Relaxed point defects in Sc2C (P-3m1)

Each is one defect in a periodic cell, named by the atoms that it adds and removes. Nearby atoms may have rearranged, and its site needn't be the most stable one. Unless it was free, the lattice is the bulk crystal's, which may come from another functional.

One interstitial He atom (C6HeSc12, net moment 0.9 μB), relaxed in r2SCAN with the lattice free:
19
Lattice="0 -5.796 0 -5.0195 2.898 0 0 0 -11.265" pbc="T T T"
C -1.672 -2.901 -11.254
C -3.344 -0.005 -11.254
C -5.016 2.895 -11.254
Sc -0.004 -3.864 -10.014
Sc -1.664 -0.966 -10.014
Sc -3.344 1.921 -10.014
Sc -3.344 -1.936 -6.898
Sc -5.017 0.962 -6.916
Sc -1.671 0.962 -6.916
C -5.006 -2.895 -5.646
C -1.682 -2.895 -5.646
C -3.344 -0.017 -5.646
Sc -0.054 -3.835 -4.473
Sc -1.614 -0.937 -4.473
Sc -3.344 1.863 -4.473
He -3.344 -1.936 -3.516
Sc -3.344 -1.936 -1.156
Sc -5.017 0.962 -1.209
Sc -1.671 0.962 -1.209

One interstitial Cl atom (C24ClSc48), relaxed in r2SCAN with the lattice free:
73
Lattice="1.6718 0.9651 -11.5704 -0.072 11.5325 -0.9784 9.8793 5.7036 -1.9566" pbc="T T T"
C 9.852 15.327 -14.015
C 9.884 9.568 -13.507
C 8.222 12.456 -13.527
C 6.551 15.345 -13.526
C 8.246 6.682 -13.006
C 6.585 9.579 -13.036
C 4.935 12.469 -13.01
Sc 10.024 17.343 -12.944
C 4.95 6.712 -12.547
C 3.284 9.603 -12.548
Sc 10.054 11.597 -12.456
C 1.613 12.487 -12.529
Sc 8.389 14.48 -12.473
C 3.329 3.844 -12.043
C 1.65 6.749 -12.032
Sc 8.417 8.72 -11.966
Sc 6.762 11.605 -11.977
Sc 5.097 14.506 -11.969
Sc 6.785 5.839 -11.486
Sc 5.12 8.736 -11.494
Sc 3.455 11.619 -11.477
Sc 3.496 5.871 -10.99
Sc 1.817 8.764 -10.999
Sc 1.853 2.991 -10.507
Sc 10.49 15.68 -9.795
Sc 10.52 9.934 -9.307
Sc 8.848 12.81 -9.295
Sc 7.169 15.702 -9.304
Sc 8.884 7.05 -8.809
Sc 7.21 9.955 -8.817
Sc 5.545 12.838 -8.8
Sc 5.568 7.068 -8.326
Sc 3.902 9.968 -8.317
Sc 2.248 12.854 -8.329
C 9.014 14.824 -8.263
Sc 3.952 4.203 -7.83
Sc 2.275 7.093 -7.822
C 9.051 9.087 -7.766
C 7.381 11.971 -7.746
C 5.715 14.862 -7.747
C 7.407 6.198 -7.273
C 5.73 9.105 -7.284
C 4.08 11.995 -7.258
Sc 9.177 16.809 -7.248
C 4.113 6.229 -6.769
C 2.442 9.117 -6.768
C 0.78 12.006 -6.787
Sc 9.221 11.108 -6.705
Sc 7.551 13.995 -6.701
C 2.49 3.359 -6.31
C 0.813 6.246 -6.28
Sc 7.531 8.253 -6.27
Sc 5.914 11.126 -6.212
Sc 4.248 14.019 -6.213
Sc 5.948 5.355 -5.725
Sc 4.28 8.253 -5.723
Sc 2.615 11.142 -5.726
Sc 2.65 5.38 -5.234
Sc 0.977 8.27 -5.234
Cl 9.472 7.39 -4.851
Sc 1.05 2.528 -4.816
Sc 9.651 15.204 -3.976
Sc 8.016 12.339 -3.49
Sc 6.343 15.229 -3.49
Sc 9.695 9.503 -3.432
Sc 6.377 9.466 -2.998
Sc 4.713 12.356 -3.001
Sc 8.014 6.548 -2.929
Sc 4.745 6.59 -2.511
Sc 3.078 9.483 -2.512
Sc 1.462 12.356 -2.454
Sc 3.117 3.721 -2.021
Sc 1.442 6.614 -2.023

One interstitial B atom (BC24Sc48), relaxed in r2SCAN with the lattice free:
73
Lattice="-1.6695 0.9636 -11.5804 0.0719 11.5219 -0.9762 9.9423 5.8232 0.9757" pbc="T T T"
C 0.03 9.619 -12.066
C 1.711 12.502 -12.054
C 1.66 6.754 -11.579
C 3.327 9.638 -11.579
C 4.999 12.535 -11.579
C 6.664 15.421 -11.579
C 0.011 3.881 -11.517
C 8.328 18.285 -11.517
C 3.296 3.877 -11.09
C 4.945 6.762 -11.082
C 8.299 12.572 -11.083
C 6.595 9.683 -11.038
Sc -0.133 11.648 -11.013
Sc -0.183 5.888 -10.528
Sc 1.492 8.775 -10.529
Sc 3.166 11.662 -10.527
Sc 4.83 14.555 -10.529
Sc 1.457 3.005 -10.036
Sc 3.12 5.901 -10.041
Sc 4.794 8.788 -10.038
Sc 6.469 11.69 -10.038
Sc 8.132 14.583 -10.041
Sc 6.42 5.927 -9.552
Sc 8.097 8.815 -9.553
Sc -0.597 9.979 -7.815
Sc 1.065 12.875 -7.814
Sc -0.647 4.219 -7.33
Sc 1.03 7.107 -7.326
Sc 2.693 10 -7.329
Sc 4.369 12.903 -7.329
Sc 6.043 15.789 -7.326
Sc 2.67 4.241 -6.839
Sc 4.333 7.135 -6.838
Sc 5.997 10.028 -6.841
Sc 7.67 12.916 -6.838
Sc 7.634 7.164 -6.355
C 0.863 9.118 -6.285
C 2.568 12.008 -6.329
C 0.835 3.405 -5.85
C 9.151 17.81 -5.851
C 2.499 6.269 -5.788
C 4.164 9.155 -5.789
C 5.836 12.052 -5.789
C 7.503 14.937 -5.788
C 4.146 3.407 -5.309
C 5.795 6.291 -5.301
C 7.451 9.188 -5.313
C 9.132 12.071 -5.302
Sc 0.692 11.208 -5.211
Sc 0.66 5.382 -4.752
Sc 3.984 11.19 -4.756
Sc 2.323 8.287 -4.743
Sc 5.668 14.08 -4.743
Sc 3.967 5.42 -4.253
Sc 5.628 8.319 -4.255
Sc 7.293 11.202 -4.255
Sc 8.972 14.09 -4.254
Sc 2.25 2.511 -4.235
Sc 7.28 5.451 -3.776
Sc 8.966 8.314 -3.735
B 0.409 1.691 -2.893
Sc 1.866 12.413 -2.051
Sc 0.23 9.521 -2.01
Sc 0.198 3.696 -1.552
Sc 1.86 6.637 -1.533
Sc 3.539 9.525 -1.532
Sc 5.204 12.408 -1.532
Sc 6.865 15.306 -1.533
Sc 3.48 3.754 -1.034
Sc 5.164 6.647 -1.044
Sc 6.848 9.537 -1.03
Sc 8.509 12.44 -1.044
Sc 8.51 6.694 -0.576

One interstitial Ag atom (AgC24Sc48), relaxed in r2SCAN with the lattice free:
73
Lattice="-0.0006 -1.922 -11.6569 0.0005 11.4213 1.9568 10.0351 -5.711 -0.9789" pbc="T T T"
C 8.35 -4.776 -12.041
C 3.382 -1.944 -11.576
C 6.703 -1.917 -11.62
C 1.692 0.935 -11.062
C 5.017 0.93 -11.132
C 8.362 0.946 -11.129
Sc 5.042 -3.094 -10.551
C 0.004 3.824 -10.589
C 3.339 3.793 -10.641
C 6.66 3.766 -10.597
Sc 8.35 -3.063 -10.52
C 5.026 6.641 -10.153
C 1.681 6.657 -10.151
Sc 6.694 -0.223 -10.071
Sc 0.003 -0.229 -10.037
Sc 3.377 -0.228 -10.034
Sc 5 2.616 -9.572
C 0.004 9.475 -9.599
Sc 1.692 2.647 -9.541
Sc 8.355 2.604 -9.549
Sc 0.004 5.512 -9.076
Sc 3.348 5.488 -9.093
Sc 6.665 5.483 -9.056
Sc 1.687 8.315 -8.57
Sc 8.35 -5.517 -7.889
Sc 3.348 -2.647 -7.359
Sc 6.665 -2.642 -7.396
Sc 1.692 0.193 -6.911
Sc 5 0.224 -6.879
Sc 8.355 0.236 -6.903
C 8.35 -3.805 -6.368
Sc 0.004 3.07 -6.414
Sc 3.377 3.069 -6.418
Sc 6.694 3.063 -6.38
C 5.026 -3.8 -6.298
C 6.66 -0.926 -5.854
Sc 1.687 5.947 -5.924
Sc 5.043 5.935 -5.901
C 3.339 -0.953 -5.81
C 1.692 1.905 -5.389
Sc 0.004 8.75 -5.419
C 5.017 1.91 -5.32
C 8.362 1.894 -5.323
Sc 8.281 -2.043 -4.876
C 0.004 4.787 -4.895
C 3.382 4.785 -4.876
Sc 5.002 -2.099 -4.768
C 6.703 4.758 -4.832
Sc 0.004 0.667 -4.411
Sc 3.327 0.758 -4.285
Sc 6.675 0.755 -4.279
C 1.681 7.605 -4.344
Sc 1.762 3.668 -3.897
C 0.004 10.438 -3.906
Sc 5.04 3.611 -3.79
Sc 8.368 3.579 -3.795
Sc 0.004 6.432 -3.312
Sc 3.368 6.466 -3.3
Sc 6.716 6.469 -3.306
Sc 1.675 9.29 -2.816
Ag 0.004 2.381 -2.397
Sc 8.281 -4.616 -1.876
Sc 3.367 -1.703 -1.494
Sc 6.716 -1.706 -1.488
Sc 5.04 1.151 -1.005
Sc 8.368 1.184 -1
Sc 1.762 1.095 -0.897
Sc 3.327 4.005 -0.51
Sc 6.676 4.008 -0.516
Sc 0.004 4.096 -0.383
Sc 1.676 6.895 -0.021
Sc 5.003 6.862 -0.027
Sc 0.004 9.752 0.475

One interstitial N atom (C24NSc48), relaxed in r2SCAN with the lattice free:
73
Lattice="0 0 -11.1728 0 11.5397 0 9.9937 -5.7698 0" pbc="T T T"
C 0.008 0.002 -11.04
Sc 6.697 -3.86 -9.978
Sc 5.01 -0.965 -9.955
Sc 8.337 -0.953 -9.955
Sc 3.313 1.91 -9.978
Sc 6.664 1.922 -9.955
Sc 1.673 4.817 -9.955
Sc 5 4.805 -9.955
Sc 0.008 7.725 -9.978
Sc 3.346 7.692 -9.955
Sc 1.696 -0.973 -9.945
Sc 0.008 1.95 -9.945
Sc 8.314 4.797 -9.945
Sc 8.314 -4.794 -6.847
Sc 3.313 -1.906 -6.814
Sc 6.664 -1.919 -6.838
Sc 1.696 0.976 -6.847
Sc 5.01 0.968 -6.838
Sc 8.337 0.956 -6.838
Sc 0.008 3.818 -6.814
Sc 3.346 3.851 -6.838
Sc 6.697 3.863 -6.814
Sc 1.673 6.726 -6.838
Sc 5 6.738 -6.838
Sc 0.008 9.592 -6.847
C 0.008 0.002 -5.752
C 4.98 -2.869 -5.602
C 8.329 -2.908 -5.564
C 3.321 0.02 -5.564
C 6.671 0.002 -5.6
C 1.681 2.862 -5.564
C 5.03 2.901 -5.602
C 8.361 2.893 -5.564
C 0.008 5.743 -5.602
C 3.339 5.771 -5.6
C 6.689 5.79 -5.564
C 1.649 8.663 -5.564
Sc 6.629 -3.821 -4.398
Sc 8.331 -0.978 -4.383
Sc 1.575 -0.903 -4.355
Sc 4.992 -0.947 -4.383
Sc 0.008 1.81 -4.355
Sc 3.381 1.949 -4.398
Sc 6.688 1.929 -4.383
Sc 1.679 4.792 -4.383
Sc 5.018 4.823 -4.383
Sc 8.435 4.867 -4.355
Sc 0.008 7.647 -4.398
Sc 3.322 7.699 -4.383
N 0.008 0.002 -2.81
Sc 8.435 -4.864 -1.265
Sc 1.575 0.906 -1.265
Sc 0.008 9.733 -1.265
Sc 3.381 -1.946 -1.222
Sc 6.688 -1.926 -1.237
Sc 4.992 0.95 -1.237
Sc 8.331 0.981 -1.237
Sc 3.322 3.844 -1.237
Sc 6.629 3.824 -1.222
Sc 0.008 3.896 -1.222
Sc 5.018 6.72 -1.237
Sc 1.679 6.751 -1.237
C 8.361 -2.89 -0.056
C 3.321 -0.017 -0.056
C 1.649 2.88 -0.056
C 8.329 2.911 -0.056
C 6.689 5.753 -0.056
C 1.681 8.681 -0.056
C 5.03 -2.898 -0.017
C 6.671 0.002 -0.02
C 4.98 2.872 -0.017
C 0.008 5.8 -0.017
C 3.339 5.771 -0.02
